Relaxed surfaces of Mg6SiO8 (Fm-3m)

Miller indices refer to the conventional cell with roughly a = 8.3 Å. A slab's termination, or an adsorbate's site, needn't be the most stable one. Unless it was free, the lattice is the bulk crystal's, which may come from another functional.

A (100) slab (18 Mg, 24 O and 3 Si atoms), relaxed in r2SCAN with the first 15 atoms held:
45
Lattice="5.8737 0 0 0 5.8737 0 0 0 24.9624" pbc="T T F"
O 2.937 2.937 11.313
O 2.937 0 11.572
Mg 1.468 1.468 11.572
Mg 4.405 1.468 11.572
O 0 2.937 11.572
Mg 1.468 4.405 11.572
Mg 4.405 4.405 11.572
O 0 0 11.832
Si 0 0 13.649
Mg 2.937 0 13.649
O 1.285 1.285 13.649
O 4.589 1.285 13.649
Mg 0 2.937 13.649
O 1.285 4.589 13.649
O 4.589 4.589 13.649
O 0 0 7.181
O 2.937 0 7.409
O 0 2.937 7.409
Mg 1.42 1.42 7.461
Mg 4.454 1.42 7.461
Mg 1.42 4.454 7.461
Mg 4.454 4.454 7.461
O 2.937 2.937 7.618
Mg 2.937 0 9.491
O 1.658 1.658 9.497
O 4.216 1.658 9.497
Mg 0 2.937 9.491
Si 2.937 2.937 9.489
O 1.658 4.216 9.497
O 4.216 4.216 9.497
O 0 0 15.473
O 2.937 0 15.735
Mg 1.458 1.458 15.725
Mg 4.416 1.458 15.725
O 0 2.937 15.735
Mg 1.458 4.416 15.725
Mg 4.416 4.416 15.725
O 2.937 2.937 15.855
Si 2.937 2.937 17.588
O 1.703 1.703 17.814
O 4.171 1.703 17.814
O 1.703 4.171 17.814
O 4.171 4.171 17.814
Mg 2.937 0 17.86
Mg 0 2.937 17.86

A (211) slab (42 Mg, 56 O and 7 Si atoms), relaxed in r2SCAN:
105
Lattice="5.8737 0 0 0 14.3875 0 0 0 26.1891" pbc="T T F"
Mg 4.483 9.699 7.346
O 1.491 13.335 7.257
O 4.683 13.766 7.315
Mg 4.02 3.107 7.489
O 3.037 4.873 7.667
Mg 2.962 0.109 7.99
O 5.826 10.765 7.999
Si 0.237 14.053 8.001
O 5.711 3.813 8.093
Mg 2.897 6.985 8.237
O 3.021 10.566 8.16
Mg 1.525 11.789 8.517
O 0.983 1.02 8.592
O 3.96 1.637 8.742
O 4.316 8.327 8.733
Mg 4.448 12.01 8.799
Mg 1.444 4.606 8.884
O 1.736 8.404 8.97
Mg 4.49 4.948 9.111
Mg 5.704 2.38 9.545
O 0.011 13.265 9.505
Mg 0.096 9.528 9.576
Si 2.917 9.571 9.64
O 2.963 13.214 9.664
O 3.002 6.027 9.933
O 0.086 5.89 10.002
O 1.679 10.607 10.342
O 4.246 10.559 10.347
Mg 4.33 0.06 10.513
Mg 1.426 14.36 10.527
O 1.31 3.74 10.702
Mg 1.527 7.183 10.652
Mg 4.464 7.218 10.657
O 4.613 3.793 10.759
O 3.005 8.555 11.149
O 5.824 1.193 11.338
Mg 2.921 12.005 11.322
O 0.052 8.407 11.366
Si 0.048 4.779 11.486
Mg 2.964 4.799 11.518
O 2.895 1.049 11.623
Mg 1.456 2.373 12.234
O 1.327 5.827 12.234
O 4.65 5.849 12.229
Mg 1.497 9.634 12.177
Mg 4.459 9.639 12.173
Mg 4.397 2.386 12.267
O 1.617 13.339 12.343
O 4.195 13.347 12.34
O 0.036 3.715 12.944
O 2.956 10.809 13.023
Si 2.904 0 13.095
Mg 5.836 0 13.095
Mg 0.048 7.194 13.095
O 2.956 3.579 13.166
O 0.036 10.672 13.245
O 1.617 1.048 13.846
O 4.195 1.04 13.849
Mg 4.397 12.002 13.922
Mg 4.459 4.749 14.016
Mg 1.497 4.754 14.012
O 4.65 8.538 13.96
O 1.327 8.56 13.956
Mg 1.456 12.014 13.955
O 2.895 13.339 14.566
Si 0.048 9.608 14.703
Mg 2.964 9.589 14.671
O 0.052 5.98 14.824
Mg 2.921 2.382 14.867
O 5.824 13.194 14.851
O 3.005 5.833 15.04
O 4.613 10.595 15.431
Mg 1.527 7.204 15.537
Mg 4.464 7.169 15.532
O 1.31 10.647 15.487
Mg 1.426 0.027 15.662
Mg 4.33 14.328 15.676
O 1.679 3.781 15.847
O 4.246 3.828 15.842
O 0.086 8.497 16.187
O 3.002 8.36 16.256
O 2.963 1.174 16.525
Si 2.917 4.816 16.549
Mg 0.096 4.86 16.613
Mg 5.704 12.008 16.644
O 0.011 1.123 16.684
Mg 4.49 9.439 17.078
O 1.736 5.984 17.219
Mg 1.444 9.781 17.305
Mg 4.448 2.377 17.39
O 3.96 12.751 17.447
O 4.316 6.06 17.456
O 0.983 13.367 17.597
Mg 1.525 2.599 17.672
O 3.021 3.821 18.029
Mg 2.897 7.402 17.952
O 5.711 10.575 18.096
Si 0.237 0.334 18.188
O 5.826 3.622 18.19
Mg 2.962 14.279 18.199
O 3.037 9.514 18.522
Mg 4.02 11.281 18.7
Mg 4.483 4.689 18.843
O 4.683 0.621 18.874
O 1.491 1.052 18.932

A (210) slab (36 Mg, 48 O and 6 Si atoms), relaxed in r2SCAN with the first 32 atoms held:
90
Lattice="8.3066 0 0 -4.1533 9.2871 0 0 0 24.8835" pbc="T T F"
O 0 3.947 10.294
O 4.153 1.045 10.875
Mg 2.077 0.929 11.107
Mg 6.23 0.929 11.107
O -1.818 5.572 11.107
Si 0 5.572 11.107
O 1.818 5.572 11.107
O 0 0.813 11.338
O 0 7.198 11.919
Mg 0 2.786 12.035
O 2.077 2.786 12.035
Mg 4.153 2.786 12.035
O 6.23 2.786 12.035
Mg -2.077 7.43 12.035
Mg 2.077 7.43 12.035
O 4.153 7.661 12.151
O 0 4.759 12.732
Si 0 0 12.964
O 1.818 0 12.964
O 6.489 0 12.964
Mg -2.077 4.644 12.964
Mg 2.077 4.644 12.964
O 4.153 4.528 13.196
O 0 1.626 13.777
Mg 2.077 1.857 13.893
Mg 6.23 1.857 13.893
O -2.077 6.501 13.893
Mg 0 6.501 13.893
O 2.077 6.501 13.893
Mg 4.153 6.501 13.893
O 4.153 2.089 14.009
O 4.153 8.474 14.59
O 0 3.084 7.163
O -2.616 7.592 7.289
O 2.616 7.592 7.289
Mg 1.927 2.931 7.48
Mg 6.379 2.931 7.48
O 4.153 2.744 7.585
Si 4.153 7.724 7.771
Mg 0 4.646 8.335
Mg -2.03 9.264 8.332
Mg 2.03 9.264 8.332
O 4.153 0.208 8.447
Mg 4.153 4.606 8.412
O 2.104 4.661 8.382
O 6.203 4.661 8.382
O 4.153 9.23 8.45
Si 4.153 1.842 9.143
O 4.153 6.607 9.066
O 2.333 1.838 9.166
O 5.974 1.838 9.166
Mg -2.055 6.484 9.158
Mg 2.055 6.484 9.158
O 0 6.399 9.443
O 4.153 3.452 10.075
Mg 2.083 3.725 10.194
Mg 6.224 3.725 10.194
O -2.073 8.338 10.175
O 2.073 8.338 10.175
Mg 0 8.37 10.196
Mg 4.153 8.389 10.286
O 2.355 3.724 14.796
Si 4.153 3.715 14.8
O 5.952 3.724 14.796
Mg -2.106 8.376 14.778
Mg 2.106 8.376 14.778
O 0 8.318 14.923
O 4.153 5.345 15.65
O 2.088 0.926 15.838
O 6.219 0.926 15.838
Mg 4.153 0.964 15.819
Mg 0 0.948 15.904
Mg -2.103 5.604 15.866
Mg 2.103 5.604 15.866
O 0 5.859 15.98
O 4.153 2.871 16.456
Si 0 7.568 16.461
Mg 1.973 2.854 16.574
Mg 6.334 2.854 16.574
O -1.731 7.432 16.587
O 1.731 7.432 16.587
O 0 2.764 16.727
Mg 0 4.513 17.519
Mg 4.153 4.549 17.532
O 0 8.93 17.531
Mg -2.263 8.994 17.548
Mg 2.263 8.994 17.548
O 2.106 4.542 17.615
O 6.2 4.542 17.615
O 4.153 9.225 17.69

A (311) slab (30 Mg, 40 O and 5 Si atoms), relaxed in r2SCAN with the first 27 atoms held:
75
Lattice="5.8737 0 0 -2.9368 9.7404 0 0 0 26.6083" pbc="T T F"
Mg 1.468 0.443 11.309
Mg 4.405 0.443 11.309
Si 0 5.313 11.309
Mg 2.937 5.313 11.309
O 0 1.771 11.935
O -1.285 6.475 11.857
O 1.285 6.475 11.857
O 2.937 1.66 12.169
Mg 1.468 3.099 12.561
Mg 4.405 3.099 12.561
Mg 0 7.969 12.561
O 0 4.538 12.953
O 2.937 4.427 13.187
O -1.285 9.463 13.265
O 1.285 9.463 13.265
Mg 0 0.885 13.813
Si 2.937 0.885 13.813
Mg -1.468 5.756 13.813
Mg 1.468 5.756 13.813
O 1.652 2.048 14.361
O 4.222 2.048 14.361
O 0 7.084 14.439
O 2.937 6.973 14.674
Mg 2.937 3.542 15.065
Mg -1.468 8.412 15.065
Mg 1.468 8.412 15.065
O 2.937 0.11 15.457
O 0 0.985 7.189
Mg 2.937 7.403 7.544
Mg 1.373 2.321 7.667
Mg 4.501 2.321 7.667
O 2.937 3.513 7.862
O 0 3.623 8.205
O -1.637 8.635 8.235
O 1.637 8.635 8.235
Si 0 0.066 8.698
Mg 1.484 4.794 8.827
Mg 4.39 4.794 8.827
Mg 0 9.636 8.839
O 2.937 6.181 9.211
O 1.328 1.189 9.33
O 4.545 1.189 9.33
O 0 6.096 9.617
Mg 0 2.651 10.122
Mg -1.469 7.546 10.059
Mg 1.469 7.546 10.059
O 2.937 8.984 10.399
O 1.293 4.161 10.735
O 4.58 4.161 10.735
O 0 8.837 10.663
O 0 0.002 15.628
O 1.645 5.032 15.733
O 4.229 5.032 15.733
Mg 1.468 1.304 16.322
Mg 4.405 1.304 16.322
Mg 0 6.191 16.34
Si 2.937 6.186 16.299
O 2.937 2.635 16.911
O -1.658 7.332 16.854
O 1.658 7.332 16.854
O 0 2.61 17.031
Mg 1.459 3.944 17.636
Mg 4.414 3.944 17.636
O 2.937 5.32 17.913
Mg 2.937 8.826 17.879
O 1.241 0.631 18.241
O 4.633 0.631 18.241
O 0 5.455 18.249
Si 0 1.852 18.619
Mg -1.571 6.528 18.765
Mg 1.571 6.528 18.765
Mg 2.937 1.667 18.877
O 1.267 2.763 19.289
O 4.607 2.763 19.289
O 2.937 7.631 19.453
